Relaxed structures: R-3c LaAlO3(10-14) on Pnma Sb2S3(100)

2 cells of LaAlO3(10-14) on 2 of Sb2S3(100), with [20-2-1] along [010]; the film is strained by +4.9% and +1.6% in the plane and −1.1% along its normal. The learned potential PET-MAD placed the film on the substrate, for up to three pairs of terminations. DFT then relaxed up to 6 Å on each side of the interface, with the rest of the substrate held and the rest of the film rigid, and the same atoms of each slab alone.

The strained slab of R-3c LaAlO3(10-14) alone (28 Al, 28 La and 84 O atoms), relaxed in r2SCAN+rVV10:
140
Lattice="7.6777 0 0 0 11.2201 0 0 0 32" pbc="T T F"
O 2.702 5.041 7.054
O 6.444 5.058 7.122
O 2.702 10.652 7.054
O 6.444 10.668 7.122
O 4.566 1.351 8.023
La 4.57 3.984 8.043
La 0.741 4.102 7.973
O 4.566 6.961 8.022
La 4.57 9.594 8.043
La 0.741 9.713 7.973
Al 2.701 0.915 8.147
O 0.745 0.995 8.138
Al 2.701 6.525 8.147
O 0.745 6.604 8.139
Al 6.448 0.946 8.179
Al 6.448 6.556 8.18
O 6.602 2.64 9.127
O 6.602 8.25 9.128
O 2.548 2.569 9.223
O 2.548 8.18 9.223
O 2.833 5.402 9.551
O 6.331 5.495 9.65
O 2.833 11.013 9.55
O 6.332 11.105 9.649
La 0.757 1.176 10.679
O 4.577 3.702 10.718
Al 6.491 3.938 10.713
Al 2.655 3.96 10.712
O 0.729 4.116 10.666
La 0.757 6.786 10.679
O 4.577 9.312 10.718
Al 6.491 9.548 10.713
Al 2.655 9.57 10.712
O 0.729 9.725 10.666
La 4.553 1.182 10.76
La 4.553 6.793 10.76
O 6.635 2.397 11.892
O 6.635 8.007 11.892
O 2.506 2.553 12.027
O 2.781 5.349 12.046
O 2.506 8.163 12.027
O 2.781 10.959 12.047
O 6.37 5.172 12.195
O 6.37 10.782 12.195
O 4.564 1.332 13.349
O 4.564 6.942 13.349
O 0.733 0.94 13.369
Al 2.649 1.136 13.36
Al 6.488 1.135 13.36
La 4.566 3.925 13.361
La 0.727 3.954 13.36
O 0.733 6.55 13.369
Al 2.649 6.746 13.36
Al 6.488 6.745 13.36
La 4.566 9.535 13.361
La 0.727 9.565 13.36
O 6.605 2.64 14.583
O 2.786 5.238 14.586
O 6.605 8.25 14.583
O 2.786 10.848 14.586
O 2.526 2.437 14.776
O 6.348 5.45 14.777
O 2.526 8.047 14.776
O 6.348 11.06 14.777
La 0.72 1.12 16.001
La 4.559 1.149 16
O 4.565 3.745 16.009
Al 2.642 3.94 16
Al 6.481 3.941 16
O 0.718 4.138 15.989
La 0.72 6.73 16.001
La 4.559 6.76 16
O 4.565 9.355 16.009
Al 2.642 9.55 16
Al 6.481 9.551 16
O 0.718 9.748 15.989
O 6.618 2.433 17.227
O 2.759 5.445 17.224
O 6.618 8.043 17.227
O 2.759 11.055 17.224
O 2.502 2.645 17.417
O 6.357 5.242 17.416
O 2.502 8.255 17.417
O 6.357 10.852 17.416
O 0.719 0.94 18.649
Al 2.634 1.136 18.641
Al 6.473 1.135 18.641
O 4.55 1.332 18.63
La 4.551 3.925 18.641
La 0.713 3.954 18.64
O 0.719 6.55 18.649
Al 2.634 6.746 18.641
Al 6.473 6.745 18.641
O 4.55 6.942 18.63
La 4.551 9.535 18.641
La 0.713 9.565 18.64
O 2.761 5.171 19.797
O 2.761 10.781 19.797
O 6.339 5.35 19.947
O 6.339 10.96 19.947
O 6.6 2.553 19.959
O 6.6 8.163 19.959
O 2.503 2.399 20.104
O 2.503 8.009 20.104
La 4.57 1.194 21.241
La 4.57 6.804 21.241
La 0.678 1.181 21.311
O 4.545 3.714 21.28
Al 2.633 3.943 21.281
Al 6.465 3.959 21.284
O 0.714 4.105 21.31
La 0.678 6.791 21.311
O 4.545 9.324 21.28
Al 2.633 9.553 21.281
Al 6.465 9.569 21.284
O 0.714 9.715 21.31
O 2.778 5.5 22.345
O 2.778 11.111 22.345
O 6.302 5.407 22.443
O 6.302 11.017 22.443
O 6.571 2.571 22.75
O 6.571 8.181 22.75
O 2.525 2.647 22.871
O 2.525 8.258 22.871
Al 6.426 0.93 23.847
Al 2.67 0.965 23.814
Al 6.426 6.54 23.847
Al 2.67 6.575 23.814
O 0.694 0.999 23.857
La 4.549 4.014 23.947
O 0.694 6.609 23.857
La 4.549 9.624 23.947
O 4.559 1.347 23.968
La 0.706 4.129 24.011
O 4.559 6.957 23.968
La 0.706 9.739 24.011
O 6.42 5.044 24.945
O 2.676 5.072 24.879
O 2.676 10.681 24.879
O 6.42 10.654 24.945

The interface (28 Al, 28 La, 84 O, 48 S and 32 Sb atoms), relaxed in r2SCAN+rVV10:
220
Lattice="7.6777 0 0 0 11.2201 0 0 0 56" pbc="T T F"
S 0.951 2.081 7.239
S 4.79 2.081 7.239
Sb 2.872 0.428 7.928
Sb 6.71 0.428 7.928
S 2.871 4.945 7.979
S 6.71 4.945 7.979
S 0.956 9.772 9.055
S 4.794 9.772 9.055
Sb 0.952 3.829 9.166
Sb 4.791 3.829 9.166
Sb 2.875 7.598 9.916
Sb 6.714 7.598 9.916
S 2.875 1.307 10.198
S 6.713 1.307 10.198
S 0.954 6.249 10.95
S 4.793 6.249 10.95
Sb 0.949 10.801 11.291
Sb 4.788 10.801 11.291
S 2.873 9.023 11.967
S 6.712 9.023 11.967
S 0.96 3.47 12.969
S 4.799 3.47 12.969
Sb 2.879 5.224 13.621
Sb 6.718 5.224 13.621
S 2.879 0.681 13.893
S 6.718 0.681 13.893
S 0.96 6.979 14.742
S 4.799 6.979 14.742
Sb 0.96 1.948 14.986
Sb 4.799 1.948 14.986
Sb 2.879 9.272 15.642
Sb 6.718 9.272 15.642
S 2.879 4.241 15.887
S 6.718 4.241 15.887
S 0.96 10.539 16.735
S 4.799 10.539 16.735
Sb 0.96 5.997 17.007
Sb 4.799 5.997 17.007
S 2.879 7.751 17.66
S 6.718 7.751 17.66
S 0.96 2.14 18.691
S 4.799 2.14 18.691
Sb 2.879 0.387 19.343
Sb 6.718 0.387 19.343
S 2.879 4.929 19.614
S 6.718 4.929 19.614
S 0.96 9.851 20.463
S 4.799 9.851 20.463
Sb 0.96 3.662 20.708
Sb 4.799 3.662 20.708
Sb 2.879 7.558 21.364
Sb 6.718 7.558 21.364
S 2.879 1.369 21.608
S 6.718 1.369 21.608
S 0.96 6.291 22.457
S 4.799 6.291 22.457
Sb 0.96 10.834 22.729
Sb 4.799 10.834 22.729
S 2.879 9.08 23.381
S 6.718 9.08 23.381
S 1.039 3.552 24.281
S 4.671 3.66 24.412
Sb 2.79 5.326 25.076
Sb 6.524 5.648 25.31
S 2.882 0.538 25.385
S 6.623 0.753 25.38
Sb 0.835 2.266 26.327
S 4.786 7.073 26.302
Sb 4.809 2.135 26.364
S 0.86 7.017 26.579
S 6.728 3.984 27.244
Sb 2.709 10.035 27.203
S 2.858 4.183 27.342
Sb 6.517 9.849 27.527
Sb 1.279 5.634 28.537
S 0.823 11.062 28.535
S 4.518 11.063 28.568
Sb 5.49 6.334 28.994
S 6.534 8.468 29.62
S 3.104 6.815 29.719
O 6.118 5.89 30.92
O 6.286 0.314 30.971
O 2.379 3.625 31.006
O 2.435 9.354 31.04
La 4.433 10.323 31.824
La 0.567 10.438 31.831
O 0.561 1.837 32.023
O 4.382 2.072 32.004
La 4.292 4.631 32.016
La 0.597 4.762 32.007
O 0.574 7.32 32.01
Al 2.467 7.787 31.995
Al 6.3 1.735 32.073
Al 2.439 2.133 32.078
Al 6.309 7.418 32.094
O 4.423 7.753 32.129
O 2.558 0.403 32.995
O 6.387 3.478 32.978
O 6.479 9.102 33.032
O 2.566 5.943 33.075
O 6.227 6.274 33.506
O 6.226 0.707 33.563
O 2.388 3.173 33.565
O 2.339 8.736 33.561
La 0.55 1.875 34.641
La 4.388 1.91 34.639
O 4.395 4.551 34.605
Al 2.465 4.722 34.647
Al 6.297 4.741 34.619
O 0.539 4.872 34.597
La 0.554 7.521 34.623
La 4.368 7.577 34.62
O 4.385 10.178 34.561
Al 2.463 10.319 34.587
Al 6.314 10.34 34.594
O 0.558 10.523 34.623
O 2.586 0.667 35.781
O 6.409 3.171 35.775
O 2.573 6.266 35.799
O 6.404 8.791 35.781
O 6.173 0.35 36.096
O 2.351 3.493 36.108
O 6.183 5.962 36.087
O 2.364 9.098 36.095
O 0.535 1.721 37.252
Al 2.458 1.919 37.263
Al 6.297 1.918 37.263
O 4.381 2.114 37.272
La 0.536 4.739 37.264
La 4.375 4.709 37.263
O 0.535 7.332 37.252
Al 2.458 7.529 37.263
Al 6.297 7.528 37.263
O 4.381 7.724 37.272
La 0.536 10.349 37.264
La 4.375 10.319 37.263
O 2.576 0.414 38.486
O 6.434 3.426 38.489
O 2.576 6.024 38.486
O 6.434 9.036 38.489
O 6.173 0.617 38.679
O 2.319 3.214 38.68
O 6.173 6.227 38.679
O 2.319 8.824 38.68
La 0.529 1.904 39.903
La 4.367 1.934 39.904
O 4.366 4.527 39.893
Al 2.451 4.723 39.904
Al 6.29 4.724 39.904
O 0.535 4.919 39.912
La 0.529 7.514 39.903
La 4.367 7.544 39.904
O 4.366 10.136 39.893
Al 2.451 10.333 39.904
Al 6.29 10.334 39.904
O 0.535 10.529 39.912
O 2.588 0.621 41.13
O 6.407 3.219 41.127
O 2.588 6.231 41.13
O 6.407 8.829 41.127
O 6.15 0.408 41.32
O 2.327 3.422 41.32
O 6.15 6.019 41.32
O 2.327 9.032 41.32
O 0.52 1.721 42.533
Al 2.443 1.919 42.544
Al 6.282 1.918 42.544
La 0.521 4.739 42.544
La 4.361 4.709 42.543
O 0.52 7.332 42.533
Al 2.443 7.529 42.544
Al 6.282 7.528 42.544
La 0.521 10.349 42.544
La 4.361 10.319 42.543
O 4.366 2.114 42.552
O 4.366 7.724 42.552
O 2.54 0.336 43.693
O 6.393 3.498 43.695
O 2.54 5.946 43.693
O 6.393 9.108 43.695
O 6.178 0.663 44.02
O 2.331 3.171 44.02
O 6.178 6.273 44.02
O 2.331 8.781 44.02
La 0.517 1.891 45.178
La 4.359 1.947 45.176
O 4.352 4.571 45.2
Al 2.437 4.728 45.185
Al 6.277 4.717 45.186
O 0.515 4.874 45.21
La 0.517 7.501 45.178
La 4.359 7.557 45.176
O 4.352 10.181 45.2
Al 2.437 10.338 45.185
Al 6.277 10.327 45.186
O 0.515 10.484 45.21
O 2.522 0.686 46.226
O 6.354 3.147 46.226
O 2.522 6.296 46.226
O 6.354 8.757 46.226
O 6.181 0.386 46.794
O 2.345 3.449 46.796
O 6.181 5.996 46.794
O 2.345 9.059 46.796
Al 2.448 1.678 47.739
Al 6.284 2.159 47.742
Al 2.448 7.288 47.739
Al 6.284 7.769 47.742
O 0.5 1.789 47.809
O 4.34 2.044 47.814
O 0.5 7.399 47.809
O 4.34 7.654 47.814
La 4.336 4.676 47.879
La 0.497 4.776 47.879
La 4.336 10.286 47.879
La 0.497 10.386 47.879
O 2.481 0.18 48.79
O 6.32 3.656 48.791
O 2.481 5.79 48.79
O 6.32 9.267 48.791

The strained slab of R-3c LaAlO3(10-14) alone (28 Al, 28 La and 84 O atoms), relaxed in r2SCAN+rVV10:
140
Lattice="7.6777 0 0 0 11.2201 0 0 0 32" pbc="T T F"
O 6.278 0.187 7.11
O 2.441 3.657 7.112
O 6.278 5.797 7.11
O 2.441 9.266 7.112
La 4.411 4.691 8.013
La 0.571 4.761 8.012
La 4.41 10.301 8.013
La 0.572 10.371 8.013
O 0.568 1.818 8.085
O 4.405 2.022 8.09
O 0.567 7.429 8.085
O 4.406 7.633 8.089
Al 6.308 1.678 8.158
Al 2.467 2.164 8.159
Al 6.308 7.288 8.157
Al 2.467 7.774 8.159
O 2.552 0.382 9.101
O 6.394 3.458 9.097
O 2.552 5.993 9.098
O 6.394 9.069 9.099
O 6.241 0.696 9.674
O 2.397 3.145 9.675
O 6.241 6.306 9.673
O 2.397 8.756 9.675
La 0.557 1.895 10.723
La 4.397 1.945 10.722
O 4.394 4.579 10.681
Al 2.473 4.719 10.712
Al 6.31 4.732 10.712
O 0.555 4.872 10.691
La 0.557 7.507 10.723
La 4.398 7.555 10.722
O 4.394 10.19 10.682
Al 2.473 10.329 10.711
Al 6.31 10.342 10.712
O 0.555 10.481 10.691
O 2.579 0.671 11.874
O 6.409 3.171 11.873
O 2.579 6.281 11.874
O 6.409 8.781 11.874
O 6.195 0.34 12.201
O 2.368 3.502 12.204
O 6.195 5.95 12.201
O 2.368 9.112 12.204
O 0.543 1.723 13.349
O 0.543 7.333 13.349
Al 2.467 1.92 13.36
Al 6.306 1.919 13.36
O 4.39 2.115 13.368
La 0.545 4.74 13.361
La 4.384 4.711 13.36
Al 2.467 7.53 13.36
Al 6.306 7.529 13.36
O 4.39 7.726 13.368
La 4.384 10.321 13.36
La 0.545 10.35 13.361
O 2.584 0.415 14.583
O 6.443 3.427 14.586
O 2.584 6.026 14.583
O 6.443 9.037 14.586
O 6.182 0.618 14.776
O 2.327 3.215 14.776
O 6.182 6.228 14.776
O 2.327 8.825 14.776
La 0.538 1.905 16
La 4.376 1.935 16.001
O 4.375 4.528 15.989
Al 2.459 4.724 16
Al 6.298 4.725 16
O 0.544 4.92 16.008
La 0.538 7.516 16
La 4.376 7.545 16.001
O 4.375 10.138 15.989
Al 2.459 10.334 16
Al 6.298 10.335 16
O 0.544 10.531 16.008
O 2.597 0.622 17.226
O 6.416 3.22 17.223
O 2.597 6.232 17.226
O 6.416 8.831 17.223
O 6.159 0.41 17.416
O 2.336 3.423 17.416
O 6.159 6.02 17.416
O 2.336 9.033 17.416
O 0.529 1.723 18.629
Al 2.452 1.92 18.64
Al 6.291 1.919 18.64
O 4.375 2.115 18.648
La 0.53 4.74 18.641
La 4.37 4.711 18.64
O 0.529 7.333 18.629
Al 2.452 7.53 18.64
Al 6.291 7.529 18.64
O 4.375 7.726 18.648
La 4.37 10.321 18.64
La 0.53 10.35 18.641
O 2.549 0.337 19.79
O 6.402 3.499 19.792
O 2.549 5.947 19.79
O 6.402 9.109 19.792
O 6.187 0.664 20.117
O 2.339 3.172 20.117
O 6.187 6.274 20.117
O 2.339 8.782 20.117
La 0.525 1.892 21.275
La 4.367 1.949 21.273
O 4.361 4.572 21.296
Al 2.445 4.729 21.282
Al 6.286 4.718 21.282
O 0.523 4.875 21.307
La 0.525 7.502 21.275
La 4.367 7.559 21.273
O 4.361 10.182 21.296
Al 2.445 10.34 21.282
Al 6.286 10.328 21.282
O 0.523 10.485 21.307
O 2.531 0.687 22.322
O 6.363 3.148 22.322
O 2.531 6.297 22.322
O 6.363 8.758 22.322
O 6.189 0.387 22.89
O 2.354 3.45 22.893
O 6.189 5.997 22.89
O 2.354 9.06 22.893
Al 2.457 1.679 23.836
Al 6.293 2.16 23.838
Al 2.457 7.289 23.836
Al 6.293 7.771 23.838
O 0.509 1.791 23.905
O 4.349 2.045 23.911
O 0.509 7.401 23.905
O 4.349 7.655 23.911
La 4.345 4.677 23.976
La 0.506 4.777 23.975
La 4.345 10.287 23.976
La 0.506 10.387 23.975
O 2.49 0.181 24.886
O 6.329 3.658 24.887
O 2.49 5.791 24.886
O 6.329 9.268 24.887

The interface (28 Al, 28 La, 84 O, 48 S and 32 Sb atoms), relaxed in r2SCAN+rVV10:
220
Lattice="7.6777 0 0 0 11.2201 0 0 0 56" pbc="T T F"
S 0.951 2.081 7.213
S 4.79 2.081 7.213
Sb 2.872 0.428 7.902
Sb 6.71 0.428 7.902
S 2.871 4.945 7.954
S 6.71 4.945 7.954
S 0.956 9.772 9.029
S 4.794 9.772 9.029
Sb 0.952 3.829 9.141
Sb 4.791 3.829 9.141
Sb 2.875 7.598 9.89
Sb 6.714 7.598 9.89
S 2.875 1.307 10.173
S 6.713 1.307 10.173
S 0.954 6.249 10.924
S 4.793 6.249 10.924
Sb 0.949 10.801 11.265
Sb 4.788 10.801 11.265
S 2.873 9.023 11.941
S 6.712 9.023 11.941
S 0.96 3.47 12.943
S 4.799 3.47 12.943
Sb 2.879 5.224 13.595
Sb 6.718 5.224 13.595
S 2.879 0.681 13.867
S 6.718 0.681 13.867
S 0.96 6.979 14.716
S 4.799 6.979 14.716
Sb 0.96 1.948 14.961
Sb 4.799 1.948 14.961
Sb 2.879 9.272 15.616
Sb 6.718 9.272 15.616
S 2.879 4.241 15.861
S 6.718 4.241 15.861
S 0.96 10.539 16.71
S 4.799 10.539 16.71
Sb 0.96 5.997 16.982
Sb 4.799 5.997 16.982
S 2.879 7.751 17.634
S 6.718 7.751 17.634
S 0.96 2.14 18.665
S 4.799 2.14 18.665
Sb 2.879 0.387 19.317
Sb 6.718 0.387 19.317
S 2.879 4.929 19.589
S 6.718 4.929 19.589
S 0.96 9.851 20.437
S 4.799 9.851 20.437
Sb 0.96 3.662 20.682
Sb 4.799 3.662 20.682
Sb 2.879 7.558 21.338
Sb 6.718 7.558 21.338
S 2.879 1.369 21.583
S 6.718 1.369 21.583
S 0.96 6.291 22.431
S 4.799 6.291 22.431
Sb 0.96 10.834 22.703
Sb 4.799 10.834 22.703
S 2.879 9.08 23.355
S 6.718 9.08 23.355
S 4.775 3.339 24.279
S 0.966 3.371 24.388
Sb 2.842 5.217 24.988
Sb 6.801 5.265 25.018
S 2.811 0.582 25.391
S 6.767 0.598 25.394
S 0.953 6.774 26.105
S 4.803 6.864 26.099
Sb 0.951 1.942 26.427
Sb 4.802 2.199 26.414
Sb 2.876 9.622 26.945
Sb 6.701 9.594 26.968
S 2.967 4.094 27.216
S 6.62 4.07 27.208
Sb 4.779 5.854 28.309
S 0.953 10.521 28.304
S 4.786 10.557 28.312
Sb 0.939 6.049 28.722
S 2.854 7.618 28.907
S 6.723 7.651 28.921
O 4.765 2.985 30.922
O 0.941 6.283 30.878
O 0.914 0.919 30.978
O 4.759 8.591 31.085
La 6.608 1.882 31.873
La 2.792 1.951 31.877
La 6.591 7.504 31.915
La 2.809 7.622 31.902
O 2.785 10.249 31.949
O 2.789 4.547 31.96
Al 4.729 4.463 31.996
O 6.617 4.837 31.952
Al 4.734 10.126 32.039
O 6.626 10.493 31.957
Al 0.887 10.607 31.995
Al 0.893 4.895 32.066
O 4.618 0.646 33.019
O 0.767 3.228 33.042
O 4.603 6.244 33.027
O 0.782 8.833 33.003
O 0.994 6.02 33.448
O 0.984 0.377 33.496
O 4.828 3.466 33.484
O 4.813 9.134 33.546
O 6.637 1.74 34.577
Al 0.883 1.891 34.595
Al 4.727 1.963 34.59
O 2.8 2.113 34.579
La 2.824 4.723 34.602
La 6.639 4.741 34.609
O 6.636 7.35 34.58
Al 0.887 7.5 34.591
Al 4.724 7.589 34.616
O 2.8 7.728 34.602
La 2.802 10.341 34.607
La 6.659 10.365 34.608
O 4.602 0.488 35.868
O 0.751 3.359 35.871
O 4.603 6.094 35.868
O 0.752 8.973 35.865
O 1.021 0.574 35.977
O 4.871 3.288 35.968
O 1.02 6.168 35.956
O 4.878 8.875 36
La 2.805 1.943 37.248
La 6.645 1.913 37.247
O 2.804 4.535 37.236
Al 0.889 4.731 37.247
Al 4.727 4.732 37.247
La 6.645 7.523 37.247
La 2.805 7.553 37.248
O 2.804 10.145 37.236
Al 0.889 10.341 37.247
Al 4.727 10.342 37.247
O 6.65 4.928 37.255
O 6.65 10.538 37.255
O 1.026 0.629 38.473
O 4.845 3.228 38.47
O 1.026 6.239 38.473
O 4.845 8.838 38.47
O 4.588 0.417 38.663
O 0.765 3.43 38.663
O 4.588 6.027 38.663
O 0.765 9.04 38.663
O 6.636 1.73 39.876
Al 0.881 1.927 39.887
Al 4.72 1.926 39.887
O 2.804 2.123 39.895
La 2.799 4.718 39.887
La 6.637 4.748 39.888
O 6.636 7.34 39.876
Al 0.881 7.537 39.887
Al 4.72 7.537 39.887
O 2.804 7.733 39.895
La 2.799 10.328 39.887
La 6.637 10.358 39.888
O 0.999 0.423 41.11
O 4.857 3.434 41.113
O 0.999 6.033 41.11
O 4.857 9.044 41.113
O 4.597 0.625 41.303
O 0.742 3.222 41.303
O 4.597 6.235 41.303
O 0.742 8.832 41.303
La 2.791 1.943 42.528
La 6.63 1.913 42.527
O 2.789 4.535 42.516
Al 0.874 4.731 42.527
Al 4.713 4.732 42.527
O 6.636 4.928 42.535
La 6.63 7.523 42.527
La 2.791 7.553 42.528
O 2.789 10.145 42.516
Al 0.874 10.341 42.527
Al 4.713 10.342 42.527
O 6.636 10.538 42.535
O 4.576 0.578 43.789
O 0.752 3.271 43.788
O 4.576 6.188 43.789
O 0.752 8.881 43.788
O 1.01 0.488 43.895
O 4.838 3.362 43.892
O 1.01 6.098 43.895
O 4.838 8.972 43.892
O 6.64 1.738 45.18
Al 4.714 1.893 45.17
Al 0.877 1.958 45.17
O 2.803 2.111 45.193
La 2.776 4.724 45.168
La 6.615 4.743 45.166
O 6.64 7.348 45.18
Al 4.714 7.503 45.17
Al 0.877 7.568 45.17
O 2.803 7.721 45.193
La 2.776 10.334 45.168
La 6.615 10.353 45.166
O 4.615 0.379 46.267
O 0.767 3.47 46.269
O 4.615 5.989 46.267
O 0.767 9.08 46.269
O 0.994 0.619 46.733
O 4.838 3.23 46.735
O 0.994 6.229 46.733
O 4.838 8.84 46.735
Al 0.865 4.473 47.754
O 2.817 4.581 47.823
O 6.656 4.878 47.832
Al 4.708 4.986 47.755
Al 0.865 10.083 47.754
O 2.817 10.191 47.823
O 6.656 10.488 47.832
Al 4.708 10.596 47.755
La 6.658 1.874 47.861
La 2.821 1.981 47.861
La 6.658 7.484 47.861
La 2.821 7.591 47.861
O 4.663 0.879 48.802
O 0.827 2.967 48.803
O 4.663 6.489 48.802
O 0.827 8.577 48.803

The strained slab of R-3c LaAlO3(10-14) alone (28 Al, 28 La and 84 O atoms), relaxed in r2SCAN+rVV10:
140
Lattice="7.6777 0 0 0 11.2201 0 0 0 32" pbc="T T F"
O 0.921 0.868 7.081
O 4.763 2.966 7.081
O 0.922 6.478 7.081
O 4.762 8.576 7.081
La 6.614 1.873 8.014
La 2.775 1.961 8.014
La 6.614 7.483 8.015
La 2.775 7.571 8.014
Al 4.727 4.463 8.127
O 2.782 4.589 8.054
O 6.62 4.856 8.061
Al 0.891 4.981 8.127
Al 4.727 10.073 8.127
O 2.781 10.2 8.054
O 6.621 10.464 8.061
Al 0.891 10.591 8.127
O 4.606 0.617 9.142
O 0.771 3.218 9.141
O 4.604 6.228 9.143
O 0.772 8.828 9.142
O 0.989 0.37 9.612
O 4.821 3.466 9.613
O 0.99 5.98 9.612
O 4.819 9.076 9.613
O 6.635 1.727 10.684
Al 0.882 1.881 10.713
Al 4.723 1.954 10.713
O 2.797 2.107 10.696
La 2.811 4.713 10.718
La 6.649 4.733 10.717
O 6.635 7.338 10.684
Al 0.882 7.492 10.713
Al 4.723 7.563 10.713
O 2.797 7.716 10.698
La 2.81 10.322 10.718
La 6.649 10.343 10.717
O 4.599 0.48 11.985
O 0.749 3.353 11.982
O 4.599 6.09 11.985
O 0.749 8.964 11.983
O 1.019 0.566 12.09
O 4.873 3.271 12.089
O 1.018 6.175 12.09
O 4.873 8.881 12.089
O 2.801 4.524 13.35
O 2.801 10.135 13.35
La 2.803 1.932 13.361
La 6.642 1.902 13.36
Al 0.886 4.721 13.361
Al 4.725 4.722 13.361
O 6.648 4.917 13.369
La 2.803 7.542 13.361
La 6.642 7.513 13.36
Al 0.886 10.331 13.361
Al 4.725 10.332 13.361
O 6.648 10.527 13.369
O 1.023 0.619 14.587
O 4.842 3.217 14.584
O 1.023 6.229 14.587
O 4.842 8.827 14.584
O 4.585 0.407 14.777
O 0.763 3.42 14.777
O 4.585 6.017 14.777
O 0.763 9.03 14.777
O 6.633 1.72 15.99
Al 0.878 1.917 16.001
Al 4.718 1.916 16.001
O 2.802 2.112 16.009
La 2.796 4.707 16
La 6.634 4.737 16.002
O 6.633 7.33 15.99
Al 0.878 7.527 16.001
Al 4.718 7.526 16.001
O 2.802 7.722 16.009
La 2.796 10.318 16
La 6.634 10.347 16.002
O 0.996 0.412 17.224
O 4.855 3.424 17.227
O 0.996 6.022 17.224
O 4.855 9.034 17.227
O 4.594 0.615 17.417
O 0.739 3.212 17.417
O 4.594 6.225 17.417
O 0.739 8.822 17.417
La 2.788 1.932 18.642
La 6.628 1.902 18.641
O 2.787 4.524 18.63
Al 0.871 4.721 18.641
Al 4.71 4.722 18.641
O 6.633 4.917 18.649
La 2.788 7.542 18.642
La 6.628 7.513 18.641
O 2.787 10.135 18.63
Al 0.871 10.331 18.641
Al 4.71 10.332 18.641
O 6.633 10.527 18.649
O 4.574 0.567 19.903
O 0.749 3.26 19.902
O 4.574 6.177 19.903
O 0.749 8.87 19.902
O 1.007 0.478 20.009
O 4.835 3.352 20.006
O 1.007 6.088 20.009
O 4.835 8.962 20.006
O 6.638 1.728 21.294
Al 0.874 1.948 21.284
Al 4.711 1.883 21.284
O 2.8 2.101 21.307
La 2.773 4.713 21.282
La 6.613 4.732 21.28
O 6.638 7.338 21.294
Al 4.711 7.493 21.284
Al 0.874 7.558 21.284
O 2.8 7.711 21.307
La 2.773 10.323 21.282
La 6.613 10.342 21.28
O 4.612 0.368 22.38
O 0.764 3.459 22.383
O 4.612 5.978 22.38
O 0.764 9.069 22.383
O 0.991 0.608 22.847
O 4.836 3.22 22.849
O 0.991 6.218 22.847
O 4.836 8.83 22.849
Al 0.862 4.463 23.868
O 2.814 4.57 23.937
O 6.654 4.867 23.946
Al 4.705 4.976 23.869
Al 0.862 10.073 23.868
O 2.814 10.181 23.937
O 6.654 10.477 23.946
Al 4.705 10.586 23.869
La 6.656 1.863 23.975
La 2.818 1.97 23.974
La 6.656 7.473 23.975
La 2.818 7.58 23.974
O 4.661 0.869 24.916
O 0.825 2.957 24.917
O 4.661 6.479 24.916
O 0.825 8.567 24.917
